Relaxed structures: SrAg2Se2

In SrAg2Se2, every Sr atom was replaced by Ca or Pb. Each began in the structure of SrAg2Se2, and the atoms and the lattice relaxed within its symmetry.

SrAg2Se2 (P-3m1), relaxed in vdW-DF2 (VASP):
{"group": "P-3m1", "cell": {"a": 4.621, "c": 7.517}, "sites": [["Ag", "2d", "1/3", "2/3", 0.3829], ["Se", "2d", "1/3", "2/3", 0.7673], ["Sr", "1a", 0, 0, 0]]}

SrAg2Se2 (P-3m1), relaxed in LDA (ABINIT):
{"group": "P-3m1", "cell": {"a": 4.323, "c": 7.036}, "sites": [["Ag", "2d", "1/3", "2/3", 0.3767], ["Se", "2d", "1/3", "2/3", 0.7571], ["Sr", "1a", 0, 0, 0]]}

SrAg2Se2 (P-3m1), relaxed in revTPSS (VASP):
{"group": "P-3m1", "cell": {"a": 4.419, "c": 7.234}, "sites": [["Ag", "2d", "1/3", "2/3", 0.3862], ["Se", "2d", "1/3", "2/3", 0.7597], ["Sr", "1a", 0, 0, 0]]}

SrAg2Se2 (P-3m1), relaxed in vdW-DF-C09 (SIESTA):
{"group": "P-3m1", "cell": {"a": 4.42, "c": 7.138}, "sites": [["Ag", "2d", "1/3", "2/3", 0.3802], ["Se", "2d", "1/3", "2/3", 0.764], ["Sr", "1a", 0, 0, 0]]}

CaAg2Se2 (P-3m1), relaxed in vdW-DF2 (VASP):
{"group": "P-3m1", "cell": {"a": 4.489, "c": 7.403}, "sites": [["Ag", "2d", "1/3", "2/3", 0.3907], ["Ca", "1a", 0, 0, 0], ["Se", "2d", "1/3", "2/3", 0.7828]]}

CaAg2Se2 (P-3m1), relaxed in LDA (ABINIT):
{"group": "P-3m1", "cell": {"a": 4.228, "c": 6.87}, "sites": [["Ag", "2d", "1/3", "2/3", 0.3836], ["Ca", "1a", 0, 0, 0], ["Se", "2d", "1/3", "2/3", 0.7734]]}

CaAg2Se2 (P-3m1), relaxed in revTPSS (VASP):
{"group": "P-3m1", "cell": {"a": 4.32, "c": 7.069}, "sites": [["Ag", "2d", "1/3", "2/3", 0.3909], ["Ca", "1a", 0, 0, 0], ["Se", "2d", "1/3", "2/3", 0.7741]]}

CaAg2Se2 (P-3m1), relaxed in vdW-DF-C09 (SIESTA):
{"group": "P-3m1", "cell": {"a": 4.317, "c": 6.994}, "sites": [["Ag", "2d", "1/3", "2/3", 0.385], ["Ca", "1a", 0, 0, 0], ["Se", "2d", "1/3", "2/3", 0.7788]]}

PbAg2Se2 (P-3m1), relaxed in vdW-DF2 (VASP):
{"group": "P-3m1", "cell": {"a": 4.586, "c": 7.715}, "sites": [["Ag", "2d", "1/3", "2/3", 0.3917], ["Pb", "1a", 0, 0, 0], ["Se", "2d", "1/3", "2/3", 0.7654]]}

PbAg2Se2 (P-3m1), relaxed in LDA (ABINIT):
{"group": "P-3m1", "cell": {"a": 4.282, "c": 7.173}, "sites": [["Ag", "2d", "1/3", "2/3", 0.3886], ["Pb", "1a", 0, 0, 0], ["Se", "2d", "1/3", "2/3", 0.7598]]}

PbAg2Se2 (P-3m1), relaxed in revTPSS (VASP):
{"group": "P-3m1", "cell": {"a": 4.382, "c": 7.269}, "sites": [["Ag", "2d", "1/3", "2/3", 0.3893], ["Pb", "1a", 0, 0, 0], ["Se", "2d", "1/3", "2/3", 0.7617]]}

PbAg2Se2 (P-3m1), relaxed in vdW-DF-C09 (SIESTA):
{"group": "P-3m1", "cell": {"a": 4.382, "c": 7.293}, "sites": [["Ag", "2d", "1/3", "2/3", 0.3885], ["Pb", "1a", 0, 0, 0], ["Se", "2d", "1/3", "2/3", 0.7639]]}

CaAg2Se2 (P-3m1), held on the lattice of SrAg2Se2, relaxed in vdW-DF2 (VASP):
{"group": "P-3m1", "cell": {"a": 4.621, "c": 7.518}, "sites": [["Ag", "2d", "1/3", "2/3", 0.3936], ["Ca", "1a", 0, 0, 0], ["Se", "2d", "1/3", "2/3", 0.7819]]}

CaAg2Se2 (P-3m1), held on the lattice of SrAg2Se2, relaxed in LDA (ABINIT):
{"group": "P-3m1", "cell": {"a": 4.323, "c": 7.036}, "sites": [["Ag", "2d", "1/3", "2/3", 0.3862], ["Ca", "1a", 0, 0, 0], ["Se", "2d", "1/3", "2/3", 0.77]]}

CaAg2Se2 (P-3m1), held on the lattice of SrAg2Se2, relaxed in revTPSS (VASP):
{"group": "P-3m1", "cell": {"a": 4.419, "c": 7.234}, "sites": [["Ag", "2d", "1/3", "2/3", 0.3949], ["Ca", "1a", 0, 0, 0], ["Se", "2d", "1/3", "2/3", 0.7719]]}

CaAg2Se2 (P-3m1), held on the lattice of SrAg2Se2, relaxed in vdW-DF-C09 (SIESTA):
{"group": "P-3m1", "cell": {"a": 4.42, "c": 7.14}, "sites": [["Ag", "2d", "1/3", "2/3", 0.3874], ["Ca", "1a", 0, 0, 0], ["Se", "2d", "1/3", "2/3", 0.7765]]}
